Relaxed surfaces of Ta3CaN5O (P1)

Miller indices refer to the conventional cell with roughly a = 5.8 Å, b = 5.7 Å, c = 5.7 Å, alpha = 56.5°, beta = 56.3°, gamma = 55.7°. A slab's termination, or an adsorbate's site, needn't be the most stable one. Unless it was free, the lattice is the bulk crystal's, which may come from another functional.

A (112) slab (4 Ca, 20 N, 4 O and 12 Ta atoms), relaxed in r2SCAN with the first 17 atoms held:
40
Lattice="5.3725 0 0 -0.0873 7.9579 0 0 0 26.1409" pbc="T T F"
N 3.637 4.525 10.948
Ta 2.612 6.333 11.394
Ca 2.687 2.112 11.613
Ta 5.318 3.996 11.761
Ta 0.071 0.026 11.904
N 0.875 5.754 12.049
N 5.054 1.878 12.055
N 3.648 7.115 12.931
O 1.615 3.277 13.21
N 4.422 3.863 13.667
N 1.024 0.312 13.798
Ta 0 2.121 14.244
Ca -0.013 5.857 14.462
Ta 2.618 7.741 14.611
Ta 2.743 3.771 14.754
N 3.634 1.541 14.899
N 2.354 5.624 14.905
O 1.566 3.524 7.594
N 4.407 4.22 7.963
N 0.836 0.762 8.203
Ta 0.059 2.634 8.602
Ca 5.283 6.276 8.602
Ta 2.78 4.152 8.882
Ta 2.434 0.318 9.056
N 2.391 6.192 9.056
N 3.551 1.974 9.192
N 0.968 3.346 10.174
O 4.324 7.402 10.405
N 1.795 0.155 10.901
N 1.131 2.789 15.781
O 4.284 7.194 15.965
N 3.84 4.036 16.598
N 1.713 7.481 16.832
Ta 0.123 3.389 17.332
Ta 2.793 5.744 17.276
Ca 2.749 1.702 17.362
Ta 5.25 7.636 17.528
N 5.116 1.56 18.015
N 1.432 4.607 18.048
N 4.101 6.429 18.498
